Relaxed structures from a DFT study of the asymmetric 45.0° grain boundary (4 -4 1)/(-1 -14 10) (Σ99) in L12 Al3Sc

They can include metastable forms and reference structures, such as a clean host or a free molecule. Learned potentials proposed many of the starting structures, and made any amorphous part.

A form of the boundary (417 Al and 139 Sc atoms), relaxed in r2SCAN:
556
Lattice="16.8495 0 -0.0151 -2.9734 17.0811 -0.0044 2.4333 -5.5504 33.946" pbc="T T T"
Sc 8.425 0 0
Al 7.928 2.848 0.002
Al 6.938 8.541 0
Sc 6.442 11.39 0.022
Al 5.918 14.22 -0.002
Al 14.379 2.503 0.321
Al 13.878 5.365 0.339
Al 13.384 8.204 0.362
Al 12.888 11.049 0.405
Al 12.387 13.9 0.394
Al 11.902 16.735 0.352
Al 3.962 2.149 0.713
Sc 3.459 4.993 0.656
Al 2.968 7.845 0.694
Sc 2.469 10.689 0.739
Al 1.978 13.533 0.734
Sc 1.469 16.381 0.741
Al 10.409 1.824 1.037
Al 9.921 4.66 1.052
Al 9.432 7.504 1.059
Al 8.925 10.367 1.091
Al 8.434 13.199 1.1
Al 7.94 16.038 1.051
Al 0.008 1.46 1.416
Sc -0.496 4.31 1.359
Al -1.001 7.165 1.418
Sc -1.481 10.011 1.449
Al -1.993 12.857 1.485
Sc -2.48 15.701 1.459
Al 5.442 6.802 1.739
Al 6.431 1.114 1.803
Al 5.943 3.955 1.766
Al 4.952 9.66 1.787
Al 4.459 12.498 1.799
Al 3.949 15.341 1.763
Al 12.895 0.774 2.105
Sc 12.401 3.631 2.107
Al 11.908 6.482 2.13
Sc 11.399 9.33 2.168
Al 10.912 12.179 2.208
Sc 10.42 15.011 2.165
Al 1.477 6.135 2.44
Al 2.471 0.427 2.53
Al 1.983 3.266 2.459
Al 0.992 8.983 2.528
Al 0.491 11.807 2.529
Al -0.011 14.68 2.567
Al 8.901 0.083 2.798
Al 7.948 5.763 2.801
Sc 7.436 8.617 2.818
Sc 6.432 14.318 2.841
Sc 8.428 2.925 2.868
Al 6.939 11.474 2.879
Al 15.387 -0.284 3.247
Al 14.871 2.591 3.157
Al 14.376 5.465 3.178
Al 13.881 8.298 3.231
Al 13.384 11.149 3.276
Al 12.881 13.99 3.307
Al 3.958 5.073 3.474
Sc 4.46 2.234 3.617
Sc 3.465 7.922 3.551
Al 2.974 10.755 3.614
Sc 2.478 13.609 3.576
Al 1.959 16.474 3.604
Al 10.905 1.902 3.833
Al 10.449 4.722 3.912
Al 9.932 7.595 3.917
Al 9.39 10.458 3.921
Al 8.429 16.104 3.876
Al 8.915 13.273 3.991
Al -0.021 4.414 4.161
Sc 0.497 1.556 4.295
Sc -0.491 7.29 4.303
Al -0.985 10.098 4.35
Sc -1.483 12.955 4.318
Al -1.992 15.793 4.397
Al 5.958 6.867 4.524
Al 6.462 4.041 4.616
Al 5.458 9.714 4.617
Al 4.404 15.478 4.559
Al 6.905 1.214 4.68
Al 4.981 12.636 4.677
Sc 13.392 0.848 4.92
Al 12.901 3.764 4.974
Sc 12.397 6.586 5.037
Al 11.897 9.414 4.99
Al 10.89 15.083 5.072
Al 1.964 6.185 5.21
Sc 11.396 12.239 5.169
Al 2.477 3.33 5.318
Al 2.974 0.492 5.447
Al 1.015 11.845 5.364
Al 0.467 14.748 5.427
Sc 9.381 0.168 5.531
Sc 8.496 5.804 5.574
Al 7.888 8.622 5.636
Al 1.559 8.982 5.608
Al 7.001 14.404 5.737
Sc 7.35 11.51 5.784
Al 15.296 2.717 5.948
Al 8.845 2.986 5.889
Al 14.881 5.596 5.969
Al 13.933 11.316 6.134
Al 15.885 -0.139 6.187
Sc 4.439 5.162 6.231
Al 14.347 8.371 6.2
Al 13.377 14.159 6.212
Al 2.929 13.698 6.37
Sc 5.387 -0.537 6.512
Al 11.337 2.027 6.5
Al 4.024 7.998 6.505
Sc 3.623 10.901 6.459
Al 5.016 2.348 6.556
Al 11.816 -0.762 6.677
Al 9.729 10.293 6.711
Al 10.335 7.676 6.809
Sc 0.414 4.457 6.883
Al 10.95 4.766 6.89
Al 9.42 13.193 6.94
Al 4.915 15.5 7.129
Al 1.028 1.667 7.158
Al 6.468 6.975 7.239
Sc -0.546 10.165 7.226
Al -0.906 13.058 7.162
Al -0.083 7.332 7.433
Sc 1.601 -1.15 7.518
Al 13.719 1.141 7.716
Al 7.016 4.398 7.663
Sc 12.341 9.691 7.722
Al 5.554 13.028 7.789
Sc 13.545 4.082 7.892
Al 2.292 6.286 7.866
Sc 11.208 15.367 7.95
Al 1.474 12.004 8.079
Al 9.332 1.08 8.229
Al 2.904 3.588 8.19
Al 7.45 9.451 8.151
Al 12.448 6.892 8.292
Al 9.192 5.938 8.466
Al 8.043 14.648 8.526
Al 3.876 0.735 8.617
Al 15.871 2.736 8.617
Al 12.583 12.657 8.573
Sc 2.496 9.144 8.77
Al 3.148 14.26 8.919
Al 11.53 2.446 8.986
Al 10.37 11.151 9.006
Al 16.149 0.127 9.144
Sc 6.542 1.995 9.142
Al 5.073 10.576 9.088
Sc 4.673 5.704 9.206
Al 14.565 8.684 9.171
Al -0.423 5.299 9.444
Al 9.042 3.457 9.636
Sc 7.653 11.993 9.636
Al -1.691 13.829 9.566
Sc 8.649 -1.456 9.668
Al 7.139 7.143 9.695
Al 1.611 1.661 9.819
Al 0.701 15.263 9.828
Al 11.276 -0.088 9.868
Sc 9.749 8.446 9.857
Al 0.228 10.373 9.935
Al 10.162 13.539 10.063
Sc 11.49 4.911 10.227
Al 4.212 3.1 10.424
Al 2.3 6.805 10.369
Al 2.727 11.653 10.352
Al 6.098 -0.451 10.483
Sc 13.717 1.368 10.481
Al 14.059 6.249 10.481
Al 12.168 9.773 10.476
Al 4.667 8.179 10.611
Al 5.168 13.019 10.718
Sc 12.656 14.814 10.69
Al 6.672 4.487 10.774
Sc 14.533 11.281 10.761
Al 1.255 -0.841 10.984
Al 8.629 0.992 11.004
Al 7.161 9.513 11.029
Al 16.126 2.735 11.11
Sc -0.29 7.724 11.082
Sc 1.714 4.182 11.31
Al 9.101 5.947 11.285
Al 0.201 12.736 11.285
Al 7.679 14.423 11.279
Al 9.599 10.867 11.548
Sc 3.69 0.577 11.643
Al 11.134 2.371 11.592
Al 2.165 9.197 11.635
Al 13.135 -1.214 11.654
Al 11.604 7.323 11.728
Sc 2.704 14.131 11.803
Al 13.596 3.817 11.946
Al 12.096 12.283 11.91
Al 4.169 5.57 11.958
Al 6.162 1.964 12.086
Sc 4.683 10.571 12.124
Al 15.621 0.18 12.205
Al 14.119 8.74 12.155
Al 8.125 -1.567 12.381
Al 16.062 5.194 12.414
Sc 6.633 6.97 12.406
Al 14.594 13.684 12.419
Al 7.165 11.943 12.55
Sc 8.626 3.399 12.584
Al 1.224 1.619 12.709
Al -0.314 10.19 12.654
Sc 10.63 -0.19 12.787
Al 9.138 8.373 12.81
Al 3.183 -1.962 12.862
Al 1.653 6.59 12.987
Sc 9.648 13.348 13.039
Al 11.107 4.804 13.06
Al 3.651 3.027 13.174
Al 2.182 11.605 13.16
Al 13.106 1.231 13.292
Sc 11.631 9.771 13.285
Al 5.655 -0.543 13.396
Al 4.155 8.023 13.421
Sc 13.591 6.224 13.491
Al 12.125 14.736 13.507
Al 4.671 12.987 13.64
Al 6.15 4.418 13.658
Al 14.096 11.192 13.727
Sc 15.565 2.644 13.792
Al 8.136 0.864 13.886
Al 6.668 9.425 13.894
Sc 17.573 -0.941 13.965
Al 16.057 7.643 13.968
Al 8.63 5.842 14.138
Al 7.16 14.38 14.121
Al 1.195 4.063 14.233
Sc -0.286 12.617 14.237
Al 10.609 2.26 14.37
Al 9.138 10.815 14.361
Al 3.177 0.484 14.472
Sc 1.678 9.064 14.48
Al 12.614 -1.293 14.574
Al 11.112 7.252 14.576
Al 2.189 14.016 14.702
Al 13.091 3.688 14.817
Sc 3.673 5.471 14.754
Al 11.629 12.225 14.806
Sc 5.643 1.9 14.956
Al 4.166 10.465 14.959
Al 15.093 0.103 15.059
Al 13.599 8.666 15.056
Sc 7.638 -1.661 15.201
Al 6.15 6.892 15.217
Al 15.578 5.102 15.292
Al 14.092 13.63 15.298
Al 8.133 3.304 15.43
Sc 6.658 11.857 15.427
Al 0.709 1.518 15.547
Al -0.793 10.085 15.537
Al 10.126 -0.259 15.661
Sc 8.637 8.291 15.677
Al 2.687 -2.036 15.776
Al 1.191 6.511 15.798
Sc 10.618 4.72 15.904
Al 9.139 13.261 15.896
Al 3.171 2.936 16.036
Al 1.689 11.498 16.021
Sc 12.608 1.142 16.142
Al 11.125 9.697 16.132
Al 5.159 -0.627 16.261
Al 3.674 7.93 16.271
Sc 14.587 -2.417 16.366
Al 13.101 6.131 16.355
Al 5.658 4.346 16.507
Al 4.168 12.896 16.498
Al 15.085 2.556 16.62
Sc 13.593 11.11 16.619
Al 7.643 0.782 16.731
Al 6.157 9.335 16.737
Sc 15.573 7.545 16.84
Al 17.066 -1.012 16.851
Al 8.14 5.758 16.973
Al 6.653 14.299 16.969
Sc 0.706 3.972 17.106
Al -0.787 12.528 17.095
Al 10.123 2.182 17.208
Al 8.636 10.735 17.215
Sc 2.686 0.407 17.327
Al 1.194 8.961 17.326
Al 12.111 -1.379 17.448
Al 10.621 7.171 17.439
Al 3.178 5.386 17.59
Sc 1.692 13.933 17.579
Al 12.605 3.586 17.675
Al 11.12 12.144 17.685
Al 5.154 1.82 17.813
Sc 3.671 10.375 17.804
Al 14.59 0.019 17.925
Al 13.108 8.58 17.91
Sc 5.661 6.797 18.042
Al 7.14 -1.744 18.05
Al 15.088 5.006 18.148
Al 13.592 13.553 18.169
Sc 7.642 3.226 18.268
Al 6.154 11.776 18.285
Al 17.072 1.432 18.409
Al 15.57 9.998 18.399
Sc 9.621 -0.34 18.519
Al 8.147 8.213 18.516
Al 2.187 -2.113 18.648
Al 10.129 4.625 18.728
Al 0.701 6.414 18.653
Sc 8.642 13.177 18.745
Al 2.68 2.851 18.89
Al 1.186 11.413 18.887
Al 12.113 1.052 18.987
Sc 10.636 9.617 18.99
Al 4.65 -0.708 19.14
Al 3.188 7.829 19.129
Al 14.09 -2.499 19.244
Sc 12.606 6.046 19.191
Al 5.167 4.265 19.37
Al 3.665 12.809 19.372
Sc 14.601 2.453 19.466
Al 13.103 11.033 19.474
Al 7.141 0.702 19.585
Al 5.67 9.257 19.576
Sc 16.566 -1.1 19.709
Al 15.084 7.454 19.713
Al 9.119 -2.863 19.824
Al 7.649 5.675 19.808
Al 0.222 3.874 19.977
Sc -1.294 12.457 19.98
Al 9.611 2.091 20.052
Al 8.143 10.653 20.06
Al 2.183 0.324 20.219
Sc 0.714 8.872 20.154
Al 11.608 -1.47 20.306
Al 10.129 7.098 20.288
Al 4.154 -3.219 20.439
Al 12.124 3.493 20.525
Sc 2.688 5.292 20.455
Al 10.624 12.059 20.55
Sc 4.648 1.746 20.661
Al 3.173 10.285 20.654
Al 14.097 -0.088 20.786
Al 12.629 8.49 20.772
Sc 6.631 -1.831 20.907
Al 5.172 6.713 20.886
Al 14.626 4.927 20.959
Al 7.141 3.144 21.136
Al 13.097 13.479 21.084
Al 15.055 9.898 21.237
Sc 5.649 11.707 21.159
Al 16.593 1.327 21.292
Al 9.114 -0.427 21.396
Sc 7.653 8.117 21.362
Al 1.685 -2.167 21.526
Sc 9.646 4.547 21.539
Al 0.217 6.323 21.532
Al 8.155 13.084 21.565
Al 0.658 11.337 21.741
Sc 11.596 0.946 21.822
Al 2.16 2.777 21.791
Al 10.117 9.553 21.86
Al 4.183 -0.766 22.036
Al 12.11 5.947 21.987
Al 2.683 7.7 22
Sc 13.575 -2.614 22.143
Al 4.676 4.194 22.218
Al 14.114 2.32 22.311
Sc 12.589 10.94 22.303
Al 3.144 12.731 22.292
Al 6.68 0.65 22.398
Al 5.145 9.146 22.354
Sc 14.565 7.334 22.636
Al 8.6 -2.906 22.667
Al 16.078 -1.22 22.661
Al 7.178 5.57 22.661
Al 0.153 8.782 22.836
Al 9.118 2.004 22.917
Sc 16.569 3.793 22.864
Al 7.65 10.525 22.942
Al 15.024 12.358 22.962
Al 11.111 -1.502 23.228
Sc 1.746 0.236 23.185
Al 9.607 7.03 23.172
Sc 3.623 -3.297 23.256
Al 11.613 3.337 23.335
Al 4.111 1.743 23.47
Al 2.221 5.268 23.465
Al 12.067 8.417 23.522
Sc 2.563 10.149 23.465
Al 10.181 11.967 23.463
Al 13.553 -0.136 23.594
Al 13.979 4.712 23.577
Sc 4.789 6.606 23.719
Al 6.117 -2.022 23.883
Al 16.051 1.144 24.011
Al 15.578 -3.746 24.118
Sc 6.53 3.071 24.089
Al 14.668 9.856 24.126
Al 5.003 11.605 24.078
Sc 8.626 -0.476 24.31
Al 9.14 4.374 24.251
Al 7.237 8.06 24.31
Sc 7.63 12.973 24.278
Al 17.97 -2.313 24.38
Al 16.702 6.218 24.502
Sc 11.606 5.813 24.74
Al 1.714 2.833 24.775
Sc 9.737 9.522 24.804
Al 0.13 11.39 24.802
Al 5.909 0.366 24.94
Al 11.206 0.941 24.858
Al 13.131 -2.743 25.027
Al 4.75 9.071 24.96
Sc 13.783 2.373 25.176
Al 0.408 8.781 25.329
Al 12.403 10.782 25.328
Al 8.236 -3.131 25.42
Al 3.696 -1.14 25.373
Al 7.087 5.578 25.48
Al 3.831 4.625 25.654
Al 6.947 10.437 25.717
Al 8.829 2.066 25.795
Al 13.375 7.929 25.756
Al 14.805 -0.488 25.867
Sc 5.071 -3.85 25.995
Al 13.987 5.23 26.08
Sc 2.734 7.435 26.054
Al 10.725 -1.512 26.157
Sc 3.938 1.826 26.224
Al 2.56 10.376 26.229
Al 9.263 7.119 26.283
Sc 14.678 12.667 26.428
Al 16.362 4.185 26.513
Sc 16.825 1.352 26.72
Al 9.811 4.542 26.707
Al 11.364 -3.983 26.817
Al 17.185 -1.541 26.784
Al 15.251 9.85 26.788
Al 6.86 -1.676 27.006
Al 5.944 3.841 27.137
Al 5.329 6.751 27.056
Sc 15.866 7.059 27.063
Al 6.55 1.224 27.235
Al 4.463 12.278 27.269
Al 12.255 3.519 27.441
Al 11.263 9.169 27.39
Al 4.942 9.49 27.446
Sc 10.892 12.054 27.434
Sc 12.656 0.616 27.487
Al 13.35 -2.182 27.576
Al 2.902 -2.643 27.734
Al 1.933 3.146 27.746
Sc 11.84 6.355 27.715
Al 2.346 0.201 27.812
Al 0.394 11.656 27.759
Al 1.398 5.921 27.977
Al 0.983 8.799 27.998
Al 7.434 8.531 28.056
Al 9.278 -2.887 28.209
Sc 8.929 0.007 28.162
Al 14.72 2.535 28.338
Al 8.391 2.895 28.31
Sc 7.783 5.713 28.372
Sc 6.899 11.349 28.415
Al 15.812 -3.232 28.519
Al 13.305 11.025 28.499
Al 15.264 -0.328 28.581
Al 13.802 8.186 28.628
Al 14.315 5.332 28.736
Sc 4.883 -0.722 28.777
Al 5.389 -3.567 28.874
Sc 3.882 4.931 28.909
Al 4.382 2.103 28.956
Al 3.378 7.753 28.971
Sc 2.887 10.669 29.026
Al 11.298 -1.119 29.269
Al 10.821 1.802 29.329
Al 9.817 7.475 29.33
Al 9.374 10.303 29.266
Al 11.875 -3.962 29.387
Al 10.321 4.65 29.422
Al 18.271 -4.276 29.549
Sc 17.762 -1.438 29.627
Al 17.264 1.419 29.596
Sc 16.77 4.226 29.643
Sc 15.782 9.961 29.651
Al 16.3 7.103 29.785
Al 7.364 -1.756 29.955
Al 6.889 1.058 30.025
Al 6.347 3.921 30.029
Al 5.83 6.795 30.034
Al 7.85 -4.588 30.07
Al 5.374 9.615 30.113
Al 14.32 -4.957 30.342
Al 13.305 0.762 30.332
Sc 11.819 9.283 30.329
Sc 13.801 -2.092 30.37
Sc 12.814 3.594 30.395
Al 12.321 6.443 30.472
Al 3.398 -2.474 30.639
Al 2.895 0.368 30.67
Al 2.398 3.219 30.715
Al 0.892 11.801 30.699
Al 1.903 6.052 30.768
Al 1.408 8.926 30.789
Sc 9.847 -2.801 31.105
Al 9.34 0.043 31.066
Sc 8.843 2.9 31.128
Al 8.331 5.754 31.145
Sc 7.851 8.592 31.077
Al 7.378 11.434 31.148
Al 16.29 -3.163 31.379
Al 15.788 -0.29 31.417
Al 15.287 2.534 31.417
Al 13.808 11.089 31.416
Al 14.802 5.382 31.506
Al 14.296 8.251 31.486
Al 5.368 -0.662 31.737
Sc 5.859 -3.494 31.781
Sc 4.88 2.186 31.778
Al 4.371 5.035 31.815
Sc 3.878 7.886 31.839
Al 3.384 10.743 31.841
Al 11.82 -0.981 32.147
Al 9.848 10.403 32.142
Al 12.33 -3.824 32.183
Al 11.327 1.857 32.159
Al 10.837 4.715 32.207
Al 10.337 7.561 32.18
Sc 18.759 -4.184 32.486
Al 18.272 -1.341 32.461
Sc 17.76 1.506 32.497
Al 17.28 4.352 32.528
Al 16.271 10.057 32.53
Sc 16.775 7.207 32.586
Al 7.845 -1.682 32.846
Al 8.34 -4.522 32.895
Al 7.354 1.15 32.855
Al 6.847 4.013 32.887
Al 6.358 6.857 32.894
Al 5.87 9.693 32.909
Sc 14.81 -4.864 33.204
Al 14.301 -2.016 33.212
Sc 13.81 0.828 33.207
Al 12.317 9.367 33.233
Al 13.312 3.672 33.252
Sc 12.82 6.523 33.29
Al 3.391 0.468 33.541
Al 4.377 -5.218 33.594
Al 3.892 -2.384 33.552
Al 2.896 3.313 33.584
Al 2.402 6.152 33.607
Al 1.9 9.013 33.625
Sc 9.837 0.127 33.924
